Relaxed structures from a DFT study of a free-standing (11-20) film of 10 cation layers cut from wurtzite (P63mc) AlN; with 1 NH3 taken up on each face per 27 Å² cell

They can include metastable forms, forms that only their symmetry keeps from distorting, and reference structures, such as a clean host or a free molecule. Many lattices were held, and may come from another functional. Learned potentials proposed many of the starting structures, and made any amorphous part.

A film (20 Al, 6 H and 22 N atoms), relaxed in r2SCAN+rVV10:
48
Lattice="4.9695 0 0 0 5.3723 0 0 0 32.9" pbc="T T F"
H 1.851 4.166 7.019
H 1.919 0.166 7.931
N 1.759 4.536 7.957
H 4.824 4.051 8.713
Al 2.44 3.624 9.391
N 1.881 1.877 9.509
N 4.334 3.599 9.506
Al 0.123 1.937 9.69
Al 2.468 0.94 10.973
N 4.365 0.927 11.028
Al 0.016 4.533 11.039
N 1.895 4.524 11.006
Al 2.477 3.611 12.548
Al 0.006 1.821 12.602
N 1.898 1.815 12.578
N 4.382 3.609 12.564
Al 2.483 0.915 14.118
N 4.38 0.913 14.129
Al 0.002 4.496 14.126
N 1.898 4.495 14.119
Al 0.002 1.808 15.68
N 1.898 1.807 15.675
Al 2.486 3.598 15.669
N 4.383 3.599 15.675
Al 2.488 0.91 17.22
N 4.383 0.91 17.226
Al 0.002 4.492 17.231
N 1.899 4.491 17.225
Al 0 1.803 18.782
N 1.898 1.805 18.771
Al 2.489 3.595 18.774
N 4.385 3.595 18.782
Al 2.494 0.898 20.298
N 4.386 0.904 20.322
N 1.9 4.482 20.335
Al 4.966 4.48 20.352
N 1.885 1.793 21.872
Al 4.958 1.78 21.927
Al 2.505 3.559 21.86
N 4.384 3.568 21.895
Al 2.613 0.784 23.21
N 4.371 0.845 23.392
N 1.854 4.494 23.393
Al 4.93 4.47 23.509
H 2.345 4.043 24.187
N 4.248 3.559 24.944
H 4.408 2.556 24.971
H 4.338 3.93 25.881

A film (20 Al, 6 H and 22 N atoms), relaxed in r2SCAN+rVV10:
48
Lattice="4.9695 0 0 0 5.3723 0 0 0 32.8" pbc="T T F"
H 0.105 0.809 6.997
H 3.527 0.869 7.542
N 4.495 0.764 7.827
H 4.554 4.203 8.628
Al 0.051 1.733 9.293
N 1.869 1.801 9.426
N 4.36 3.559 9.42
Al 2.546 3.403 9.638
Al 2.486 0.902 10.898
N 4.379 0.908 10.914
Al 0.003 4.509 10.951
N 1.889 4.489 10.956
Al 0.004 1.791 12.466
N 1.902 1.788 12.496
Al 2.481 3.576 12.527
N 4.378 3.589 12.485
Al 2.487 0.9 14.041
N 4.384 0.901 14.034
Al 4.966 4.483 14.045
N 1.893 4.482 14.055
Al 0 1.793 15.589
N 1.897 1.793 15.595
Al 2.484 3.582 15.603
N 4.38 3.585 15.596
Al 2.485 0.896 17.142
N 4.381 0.898 17.141
N 1.895 4.479 17.152
Al 4.967 4.478 17.152
N 1.893 1.792 18.693
Al 4.964 1.789 18.7
Al 2.484 3.581 18.699
N 4.379 3.581 18.703
Al 2.488 0.884 20.22
N 4.379 0.89 20.242
N 1.893 4.468 20.259
Al 4.959 4.466 20.274
N 1.877 1.778 21.794
Al 4.949 1.764 21.848
Al 2.497 3.544 21.783
N 4.376 3.553 21.816
Al 2.604 0.768 23.132
N 4.362 0.829 23.313
N 1.845 4.478 23.316
Al 4.921 4.454 23.43
H 2.335 4.027 24.11
H 4.399 2.54 24.891
N 4.239 3.542 24.865
H 4.33 3.912 25.803

A film (20 Al, 6 H and 22 N atoms), relaxed in r2SCAN+rVV10:
48
Lattice="4.9695 0 0 0 5.3723 0 0 0 32.7" pbc="T T F"
H 0.102 0.805 6.98
H 3.521 0.865 7.516
N 4.487 0.761 7.806
H 4.542 4.2 8.608
Al 0.039 1.731 9.273
N 1.857 1.799 9.405
N 4.347 3.556 9.4
Al 2.533 3.401 9.617
Al 2.473 0.9 10.877
N 4.366 0.907 10.894
N 1.876 4.487 10.935
Al 4.959 4.508 10.93
Al 4.961 1.79 12.446
N 1.89 1.786 12.475
Al 2.468 3.574 12.506
N 4.365 3.587 12.465
Al 2.475 0.899 14.02
N 4.371 0.9 14.014
N 1.88 4.481 14.033
Al 4.953 4.482 14.024
N 1.885 1.792 15.573
Al 4.958 1.793 15.568
Al 2.472 3.582 15.581
N 4.368 3.585 15.576
Al 2.472 0.896 17.119
N 4.369 0.899 17.124
N 1.885 4.479 17.126
Al 4.958 4.479 17.131
N 1.881 1.795 18.667
Al 4.953 1.796 18.675
Al 2.475 3.585 18.68
N 4.372 3.587 18.685
Al 2.469 0.888 20.193
N 4.365 0.902 20.234
N 1.89 4.473 20.224
Al 4.961 4.477 20.253
N 1.876 1.801 21.764
Al 4.959 1.822 21.769
Al 2.473 3.587 21.822
N 4.366 3.593 21.806
Al 2.533 0.715 23.082
N 4.347 0.871 23.299
N 1.857 4.486 23.294
Al 0.039 4.417 23.426
H 4.542 1.514 24.091
N 4.486 3.449 24.894
H 3.519 3.553 25.182
H 0.1 3.494 25.72
